Relaxed structures from a DFT study of Mo on Cu's site at the 1/2⟨110⟩ 60° dislocation in Cu (Fm-3m)

They can include metastable forms and reference structures, such as a clean host or a free molecule. Learned potentials proposed many of the starting structures, and made any amorphous part.

The defect in the dipole's cell (Cu629Mo), relaxed in PBEsol with the first 423 atoms held:
630
Lattice="38.3183 0 -0.6299 1.134 24.7042 0.6525 0 0 7.559" pbc="T T T"
Cu 37.302 9.267 -0.253
Cu 34.447 11.239 -0.177
Cu 31.819 0.883 -0.057
Cu 25.798 4.902 -0.086
Cu 21.376 4.965 -0.121
Cu 16.905 5.121 -0.135
Cu 22.924 6.986 -0.073
Cu 27.272 6.958 -0.053
Cu 31.613 7.018 -0.056
Cu 18.603 7.118 -0.092
Cu 35.933 7.139 -0.117
Cu 33.022 9.123 -0.106
Cu 30.176 11.139 -0.064
Cu 36.321 1.027 0.007
Cu 33.232 2.956 -0.027
Cu 37.722 3.107 0.033
Cu 30.205 4.933 -0.049
Cu 34.618 5.036 -0.019
Cu 24.434 9.028 -0.037
Cu 28.729 9.04 -0.048
Cu 20.152 9.137 -0.045
Cu 1.882 7.311 0.271
Cu 34.638 21.572 0.59
Cu 36.044 23.65 0.636
Cu 2.519 1.179 0.718
Cu 0.779 5.183 0.729
Cu 37.773 19.651 0.664
Cu 39.147 21.733 0.676
Cu 3.948 3.23 0.837
Cu 36.519 17.538 0.844
Cu 7.054 1.239 0.867
Cu 38.01 13.446 0.908
Cu 11.574 1.232 0.953
Cu 8.514 3.272 1.002
Cu 5.376 5.264 1.049
Cu 36.582 11.314 0.997
Cu 35.155 15.408 1.004
Cu 13.071 3.241 1.051
Cu 19.151 5.034 1.129
Cu 14.624 5.216 1.125
Cu 9.965 5.306 1.124
Cu 38.073 7.225 1.056
Cu 35.164 9.186 1.094
Cu 33.741 13.292 1.095
Cu 34.068 0.947 1.237
Cu 31.001 2.902 1.207
Cu 23.59 4.921 1.154
Cu 28.002 4.907 1.194
Cu 32.408 4.977 1.225
Cu 20.756 7.04 1.176
Cu 25.098 6.959 1.198
Cu 29.444 6.98 1.209
Cu 33.777 7.071 1.185
Cu 16.478 7.215 1.163
Cu 8.213 7.37 1.197
Cu 12.332 7.409 1.169
Cu 26.582 9.021 1.222
Cu 22.288 9.067 1.22
Cu 30.876 9.075 1.191
Cu 18.027 9.23 1.212
Cu 13.807 9.441 1.219
Cu 9.595 9.493 1.25
Cu 32.311 11.181 1.15
Cu 35.471 3.026 1.258
Cu 36.843 5.107 1.274
Cu 5.38 9.435 1.33
Cu 6.79 11.538 1.327
Cu 15.279 11.455 1.26
Cu 11.032 11.574 1.276
Cu 8.23 13.638 1.325
Cu 12.496 13.624 1.302
Cu 9.696 15.72 1.333
Cu 13.987 15.659 1.337
Cu 6.839 17.767 1.347
Cu 3.883 19.775 1.335
Cu 2.234 23.81 1.326
Cu 4.005 7.338 1.35
Cu 2.533 11.462 1.442
Cu 3.964 13.57 1.393
Cu 1.111 15.571 1.445
Cu 5.401 15.675 1.358
Cu 2.503 17.683 1.365
Cu 11.186 17.778 1.36
Cu 8.288 19.837 1.367
Cu 12.703 19.811 1.406
Cu 5.296 21.849 1.355
Cu 9.753 21.882 1.421
Cu 6.732 23.905 1.412
Cu 1.119 9.351 1.524
Cu 14.21 21.822 1.469
Cu 11.227 23.913 1.505
Cu 0.26 1.11 1.93
Cu 35.528 19.575 1.856
Cu 36.899 21.653 1.904
Cu 33.785 23.576 1.852
Cu 38.3 23.733 1.927
Cu 1.669 3.186 1.986
Cu 38.663 17.619 2.031
Cu 4.785 1.219 2.052
Cu 9.318 1.248 2.18
Cu 13.827 1.177 2.232
Cu 6.231 3.251 2.2
Cu 3.078 5.236 2.17
Cu 38.716 11.397 2.162
Cu 37.29 15.494 2.156
Cu 34.39 17.446 2.242
Cu 15.343 3.156 2.32
Cu 10.794 3.279 2.294
Cu 37.302 9.267 2.267
Cu 34.447 11.239 2.343
Cu 35.876 13.363 2.262
Cu 25.798 4.902 2.434
Cu 21.376 4.965 2.399
Cu 16.905 5.121 2.384
Cu 7.662 5.286 2.365
Cu 12.299 5.29 2.387
Cu 22.924 6.986 2.447
Cu 18.603 7.118 2.427
Cu 35.933 7.139 2.403
Cu 14.389 7.326 2.424
Cu 10.282 7.41 2.438
Cu 33.022 9.123 2.414
Cu 31.819 0.883 2.463
Cu 36.321 1.027 2.526
Cu 33.232 2.956 2.492
Cu 30.205 4.933 2.47
Cu 34.618 5.036 2.501
Cu 27.272 6.958 2.466
Cu 31.613 7.018 2.463
Cu 6.117 7.343 2.503
Cu 24.434 9.028 2.483
Cu 28.729 9.04 2.472
Cu 20.152 9.137 2.475
Cu 15.915 9.339 2.473
Cu 7.49 9.461 2.54
Cu 11.7 9.499 2.49
Cu 30.176 11.139 2.456
Cu 17.398 11.351 2.517
Cu 13.156 11.537 2.525
Cu 37.722 3.107 2.552
Cu 4.665 11.505 2.634
Cu 8.911 11.566 2.556
Cu 6.098 13.609 2.611
Cu 10.362 13.648 2.569
Cu 14.627 13.561 2.56
Cu 7.548 15.706 2.6
Cu 11.843 15.705 2.593
Cu 4.669 17.732 2.61
Cu 13.359 17.744 2.632
Cu 9.011 17.784 2.611
Cu 1.675 19.72 2.579
Cu 6.086 19.815 2.609
Cu 10.493 19.836 2.647
Cu 3.066 21.799 2.589
Cu 7.524 21.876 2.647
Cu 4.482 23.87 2.623
Cu 3.256 9.406 2.669
Cu 1.828 13.517 2.715
Cu 3.254 15.63 2.651
Cu 11.98 21.866 2.709
Cu 8.982 23.918 2.724
Cu 1.882 7.311 2.79
Cu 13.468 23.881 2.791
Cu 34.638 21.572 3.11
Cu 2.519 1.179 3.238
Cu 0.779 5.183 3.249
Cu 37.773 19.651 3.183
Cu 39.147 21.733 3.195
Cu 36.044 23.65 3.156
Cu 7.054 1.239 3.387
Cu 3.948 3.23 3.357
Cu 38.01 13.446 3.427
Cu 36.519 17.538 3.364
Cu 11.574 1.232 3.472
Cu 8.514 3.272 3.521
Cu 36.582 11.314 3.517
Cu 35.155 15.408 3.524
Cu 13.071 3.241 3.571
Cu 19.151 5.034 3.649
Cu 14.624 5.216 3.644
Cu 5.376 5.264 3.569
Cu 9.965 5.306 3.644
Cu 38.073 7.225 3.576
Cu 35.164 9.186 3.614
Cu 33.741 13.292 3.615
Cu 31.001 2.902 3.727
Cu 23.59 4.921 3.674
Cu 28.002 4.907 3.713
Cu 32.408 4.977 3.744
Cu 20.756 7.04 3.696
Cu 25.098 6.959 3.718
Cu 29.444 6.98 3.729
Cu 33.777 7.071 3.705
Cu 16.478 7.215 3.683
Cu 8.213 7.37 3.717
Cu 12.332 7.409 3.689
Cu 26.582 9.021 3.741
Cu 22.288 9.067 3.739
Cu 30.876 9.075 3.711
Cu 18.027 9.23 3.732
Cu 13.807 9.441 3.739
Cu 32.311 11.181 3.669
Cu 34.068 0.947 3.757
Cu 35.471 3.026 3.777
Cu 36.843 5.107 3.793
Cu 5.38 9.435 3.849
Cu 9.595 9.493 3.769
Cu 6.79 11.538 3.847
Cu 15.279 11.455 3.779
Cu 11.032 11.574 3.796
Cu 8.23 13.638 3.844
Cu 12.496 13.624 3.822
Cu 2.234 23.81 3.846
Cu 4.005 7.338 3.87
Cu 3.964 13.57 3.913
Cu 5.401 15.675 3.878
Cu 9.696 15.72 3.853
Cu 13.987 15.659 3.857
Cu 2.503 17.683 3.885
Cu 6.839 17.767 3.866
Cu 11.186 17.778 3.88
Cu 3.883 19.775 3.854
Cu 8.288 19.837 3.887
Cu 12.703 19.811 3.925
Cu 5.296 21.849 3.875
Cu 9.753 21.882 3.941
Cu 6.732 23.905 3.932
Cu 1.119 9.351 4.043
Cu 2.533 11.462 3.961
Cu 1.111 15.571 3.965
Cu 14.21 21.822 3.989
Cu 11.227 23.913 4.024
Cu 0.26 1.11 4.449
Cu 35.528 19.575 4.376
Cu 36.899 21.653 4.424
Cu 33.785 23.576 4.372
Cu 38.3 23.733 4.447
Cu 1.669 3.186 4.505
Cu 38.663 17.619 4.55
Cu 4.785 1.219 4.571
Cu 9.318 1.248 4.7
Cu 6.231 3.251 4.719
Cu 3.078 5.236 4.69
Cu 38.716 11.397 4.681
Cu 37.29 15.494 4.676
Cu 13.827 1.177 4.751
Cu 15.343 3.156 4.84
Cu 10.794 3.279 4.814
Cu 37.302 9.267 4.786
Cu 35.876 13.363 4.781
Cu 34.39 17.446 4.762
Cu 21.376 4.965 4.919
Cu 16.905 5.121 4.904
Cu 7.662 5.286 4.885
Cu 12.299 5.29 4.907
Cu 18.603 7.118 4.947
Cu 35.933 7.139 4.922
Cu 14.389 7.326 4.943
Cu 33.022 9.123 4.934
Cu 34.447 11.239 4.862
Cu 31.819 0.883 4.982
Cu 36.321 1.027 5.046
Cu 33.232 2.956 5.012
Cu 25.798 4.902 4.953
Cu 30.205 4.933 4.99
Cu 34.618 5.036 5.02
Cu 22.924 6.986 4.966
Cu 27.272 6.958 4.986
Cu 31.613 7.018 4.983
Cu 6.117 7.343 5.022
Cu 10.282 7.41 4.958
Cu 24.434 9.028 5.003
Cu 28.729 9.04 4.992
Cu 20.152 9.137 4.994
Cu 15.915 9.339 4.992
Cu 11.7 9.499 5.01
Cu 30.176 11.139 4.975
Cu 17.398 11.351 5.037
Cu 13.156 11.537 5.045
Cu 37.722 3.107 5.072
Cu 7.49 9.461 5.06
Cu 8.911 11.566 5.076
Cu 6.098 13.609 5.131
Cu 10.362 13.648 5.089
Cu 14.627 13.561 5.08
Cu 7.548 15.706 5.12
Cu 11.843 15.705 5.113
Cu 4.669 17.732 5.129
Cu 9.011 17.784 5.13
Cu 1.675 19.72 5.099
Cu 6.086 19.815 5.129
Cu 3.066 21.799 5.109
Cu 4.482 23.87 5.142
Cu 3.256 9.406 5.188
Cu 4.665 11.505 5.153
Cu 1.828 13.517 5.234
Cu 3.254 15.63 5.17
Cu 13.359 17.744 5.151
Cu 10.493 19.836 5.167
Cu 7.524 21.876 5.167
Cu 11.98 21.866 5.229
Cu 8.982 23.918 5.244
Cu 1.882 7.311 5.31
Cu 13.468 23.881 5.311
Cu 34.638 21.571 5.63
Cu 37.773 19.651 5.703
Cu 39.147 21.733 5.715
Cu 36.044 23.65 5.675
Cu 2.519 1.179 5.758
Cu 0.779 5.183 5.768
Cu 7.054 1.239 5.907
Cu 3.948 3.23 5.877
Cu 38.01 13.446 5.947
Cu 36.519 17.538 5.883
Cu 11.574 1.232 5.992
Cu 8.514 3.272 6.041
Cu 36.582 11.314 6.036
Cu 35.155 15.408 6.043
Cu 13.071 3.241 6.09
Cu 5.376 5.264 6.088
Cu 38.073 7.225 6.096
Cu 35.164 9.186 6.133
Cu 33.741 13.292 6.134
Cu 31.001 2.902 6.247
Cu 23.59 4.921 6.194
Cu 28.002 4.907 6.233
Cu 19.151 5.034 6.168
Cu 14.624 5.216 6.164
Cu 9.965 5.306 6.164
Cu 20.756 7.04 6.215
Cu 25.098 6.959 6.237
Cu 29.444 6.98 6.249
Cu 33.777 7.071 6.224
Cu 16.478 7.215 6.202
Cu 8.213 7.37 6.236
Cu 12.332 7.409 6.209
Cu 30.876 9.075 6.231
Cu 32.311 11.181 6.189
Cu 34.068 0.947 6.277
Cu 35.471 3.026 6.297
Cu 32.408 4.977 6.264
Cu 36.843 5.107 6.313
Cu 26.582 9.021 6.261
Cu 22.288 9.067 6.259
Cu 18.027 9.23 6.251
Cu 13.807 9.441 6.258
Cu 9.595 9.493 6.289
Cu 15.279 11.455 6.299
Cu 11.032 11.574 6.316
Cu 12.496 13.624 6.342
Cu 4.005 7.338 6.389
Cu 5.38 9.435 6.369
Cu 6.79 11.538 6.367
Cu 3.964 13.57 6.433
Cu 8.23 13.638 6.364
Cu 5.401 15.675 6.397
Cu 9.696 15.72 6.373
Cu 13.987 15.659 6.377
Cu 2.503 17.683 6.404
Cu 6.839 17.767 6.386
Cu 11.186 17.778 6.4
Cu 3.883 19.775 6.374
Cu 8.288 19.837 6.406
Cu 12.703 19.811 6.445
Cu 5.296 21.849 6.395
Cu 2.234 23.81 6.365
Cu 2.533 11.462 6.481
Cu 1.111 15.571 6.484
Cu 14.21 21.822 6.509
Cu 9.753 21.882 6.461
Cu 6.732 23.905 6.452
Cu 11.227 23.913 6.544
Cu 1.119 9.351 6.563
Cu 35.528 19.575 6.895
Cu 36.899 21.653 6.944
Cu 33.785 23.576 6.892
Cu 0.26 1.11 6.969
Cu 1.669 3.186 7.025
Cu 38.3 23.733 6.966
Cu 4.785 1.219 7.091
Cu 38.663 17.619 7.07
Cu 9.318 1.248 7.22
Cu 6.231 3.251 7.239
Cu 3.078 5.236 7.209
Cu 38.716 11.397 7.201
Cu 37.29 15.494 7.196
Cu 13.827 1.177 7.271
Cu 10.794 3.279 7.334
Cu 35.876 13.363 7.301
Cu 34.39 17.446 7.281
Cu 15.343 3.156 7.359
Cu 7.662 5.286 7.405
Cu 12.299 5.29 7.426
Cu 6.117 7.343 7.542
Cu 14.389 7.326 7.463
Cu 10.282 7.41 7.478
Cu 15.915 9.339 7.512
Cu 11.7 9.499 7.53
Cu 7.49 9.461 7.58
Cu 17.398 11.351 7.556
Cu 13.156 11.537 7.565
Cu 8.911 11.566 7.595
Cu 10.362 13.648 7.61
Cu 14.627 13.561 7.599
Cu 7.548 15.706 7.64
Cu 11.843 15.705 7.633
Cu 4.669 17.732 7.649
Cu 1.675 19.72 7.619
Cu 6.086 19.815 7.648
Cu 3.066 21.799 7.628
Cu 3.256 9.406 7.708
Cu 4.665 11.505 7.673
Cu 6.098 13.609 7.651
Cu 3.254 15.63 7.69
Cu 13.359 17.744 7.671
Cu 9.011 17.784 7.651
Cu 10.493 19.836 7.686
Cu 7.524 21.876 7.688
Cu 11.98 21.866 7.75
Cu 4.482 23.87 7.662
Cu 1.828 13.517 7.754
Cu 8.982 23.918 7.763
Cu 13.468 23.881 7.83
Cu 18.334 0.998 -0.264
Cu 27.329 0.834 -0.153
Cu 22.832 0.856 -0.227
Cu 19.851 2.971 -0.184
Cu 24.317 2.869 -0.145
Cu 28.776 2.874 -0.082
Cu 31.609 13.243 -0.091
Cu 25.914 11.086 -0.016
Cu 21.643 11.159 -0.005
Cu 23.115 13.175 0.029
Cu 27.363 13.176 -0.004
Cu 28.778 15.288 0.007
Cu 30.158 17.398 0.033
Cu 24.575 15.203 0.063
Cu 25.973 17.342 0.113
Cu 21.9 17.412 0.129
Mo 24.006 19.408 0.165
Cu 28.668 19.461 0.203
Cu 25.538 21.489 0.274
Cu 22.471 23.56 0.328
Cu 33.242 19.515 0.439
Cu 30.085 21.497 0.384
Cu 27.002 23.511 0.392
Cu 31.523 23.53 0.527
Cu 20.587 0.911 1.011
Cu 16.081 1.091 0.985
Cu 25.075 0.824 1.063
Cu 22.087 2.909 1.092
Cu 26.544 2.857 1.144
Cu 17.602 3.06 1.066
Cu 29.571 0.844 1.159
Cu 28.045 11.107 1.227
Cu 29.482 13.21 1.22
Cu 30.893 15.31 1.211
Cu 32.268 17.402 1.166
Cu 23.777 11.099 1.254
Cu 19.517 11.247 1.256
Cu 25.244 13.148 1.277
Cu 20.988 13.26 1.294
Cu 16.753 13.471 1.3
Cu 22.458 15.26 1.335
Cu 26.676 15.251 1.3
Cu 18.246 15.489 1.344
Cu 28.056 17.378 1.347
Cu 23.939 17.233 1.413
Cu 19.798 17.506 1.389
Cu 15.525 17.683 1.383
Cu 26.376 19.445 1.44
Cu 21.652 19.519 1.441
Cu 17.139 19.688 1.428
Cu 30.942 19.482 1.536
Cu 23.224 21.504 1.517
Cu 18.693 21.664 1.489
Cu 15.711 23.817 1.549
Cu 27.809 21.482 1.574
Cu 24.73 23.508 1.614
Cu 20.214 23.637 1.571
Cu 29.255 23.511 1.712
Cu 32.364 21.518 1.753
Cu 22.831 0.85 2.291
Cu 18.336 0.997 2.255
Cu 19.849 2.978 2.333
Cu 27.315 0.821 2.367
Cu 24.317 2.868 2.374
Cu 28.771 2.867 2.438
Cu 31.609 13.243 2.428
Cu 33.019 15.343 2.382
Cu 25.915 11.082 2.502
Cu 21.643 11.158 2.515
Cu 23.114 13.176 2.55
Cu 27.363 13.178 2.516
Cu 28.78 15.288 2.526
Cu 18.872 13.368 2.558
Cu 24.579 15.188 2.594
Cu 20.357 15.384 2.601
Cu 16.123 15.583 2.602
Cu 25.986 17.336 2.635
Cu 21.88 17.395 2.649
Cu 30.154 17.4 2.553
Cu 17.675 17.602 2.65
Cu 23.993 19.416 2.706
Cu 28.659 19.462 2.725
Cu 19.374 19.602 2.695
Cu 14.914 19.76 2.679
Cu 16.446 21.752 2.741
Cu 25.501 21.446 2.789
Cu 20.944 21.576 2.759
Cu 17.958 23.73 2.82
Cu 30.08 21.496 2.904
Cu 26.977 23.485 2.912
Cu 22.466 23.558 2.853
Cu 33.246 19.515 2.958
Cu 31.522 23.53 3.047
Cu 20.58 0.926 3.527
Cu 16.081 1.092 3.505
Cu 25.071 0.82 3.582
Cu 22.088 2.906 3.611
Cu 17.603 3.06 3.586
Cu 29.568 0.841 3.678
Cu 26.544 2.857 3.664
Cu 28.046 11.105 3.746
Cu 29.482 13.21 3.739
Cu 30.892 15.311 3.73
Cu 32.268 17.402 3.684
Cu 23.778 11.099 3.772
Cu 19.517 11.247 3.775
Cu 25.248 13.134 3.799
Cu 20.99 13.264 3.815
Cu 16.752 13.47 3.82
Cu 26.678 15.255 3.821
Cu 22.463 15.273 3.854
Cu 18.245 15.488 3.864
Cu 23.935 17.284 3.901
Cu 28.056 17.382 3.871
Cu 19.799 17.508 3.911
Cu 15.524 17.683 3.902
Cu 21.652 19.51 3.948
Cu 17.13 19.687 3.948
Cu 26.351 19.434 3.957
Cu 23.217 21.482 4.027
Cu 18.687 21.666 4.01
Cu 30.948 19.482 4.054
Cu 27.788 21.468 4.093
Cu 24.721 23.492 4.133
Cu 20.21 23.64 4.091
Cu 15.709 23.817 4.068
Cu 29.248 23.504 4.23
Cu 32.364 21.518 4.272
Cu 22.831 0.851 4.81
Cu 18.335 0.997 4.776
Cu 27.316 0.821 4.885
Cu 24.316 2.869 4.893
Cu 19.85 2.975 4.857
Cu 31.609 13.243 4.948
Cu 33.019 15.344 4.901
Cu 28.772 2.868 4.957
Cu 25.915 11.081 5.027
Cu 21.643 11.159 5.035
Cu 27.364 13.178 5.033
Cu 28.782 15.288 5.046
Cu 23.114 13.177 5.067
Cu 18.873 13.368 5.078
Cu 24.578 15.198 5.093
Cu 20.357 15.384 5.121
Cu 16.123 15.583 5.122
Cu 30.157 17.399 5.071
Cu 25.986 17.334 5.152
Cu 21.88 17.396 5.169
Cu 17.676 17.602 5.167
Cu 23.989 19.409 5.184
Cu 28.664 19.459 5.236
Cu 19.375 19.602 5.209
Cu 14.914 19.76 5.201
Cu 25.493 21.44 5.314
Cu 20.943 21.579 5.272
Cu 16.445 21.752 5.263
Cu 17.958 23.73 5.341
Cu 30.081 21.494 5.421
Cu 26.976 23.484 5.43
Cu 22.461 23.571 5.356
Cu 33.242 19.514 5.478
Cu 31.523 23.529 5.566
Cu 20.586 0.913 6.049
Cu 16.082 1.091 6.024
Cu 25.072 0.824 6.101
Cu 22.088 2.908 6.13
Cu 17.602 3.061 6.106
Cu 29.571 0.843 6.197
Cu 26.543 2.857 6.183
Cu 32.268 17.402 6.205
Cu 23.778 11.099 6.291
Cu 28.045 11.109 6.265
Cu 19.517 11.247 6.295
Cu 25.244 13.149 6.316
Cu 29.482 13.211 6.26
Cu 20.988 13.261 6.334
Cu 16.753 13.471 6.339
Cu 26.677 15.249 6.341
Cu 30.893 15.31 6.25
Cu 22.458 15.261 6.372
Cu 18.246 15.488 6.383
Cu 23.938 17.243 6.394
Cu 28.058 17.377 6.392
Cu 19.797 17.505 6.434
Cu 15.525 17.683 6.42
Cu 26.384 19.442 6.471
Cu 21.652 19.523 6.457
Cu 17.14 19.687 6.469
Cu 23.215 21.521 6.529
Cu 18.692 21.664 6.531
Cu 30.943 19.482 6.574
Cu 27.809 21.48 6.61
Cu 20.214 23.637 6.612
Cu 15.711 23.817 6.588
Cu 24.726 23.509 6.652
Cu 29.256 23.508 6.748
Cu 32.364 21.518 6.791
Cu 33.02 15.343 7.421
Cu 18.871 13.367 7.598
Cu 20.358 15.385 7.641
Cu 16.123 15.583 7.641
Cu 17.672 17.601 7.688
Cu 19.384 19.601 7.731
Cu 14.916 19.76 7.719
Cu 20.952 21.574 7.796
Cu 16.443 21.753 7.781
Cu 17.959 23.73 7.86
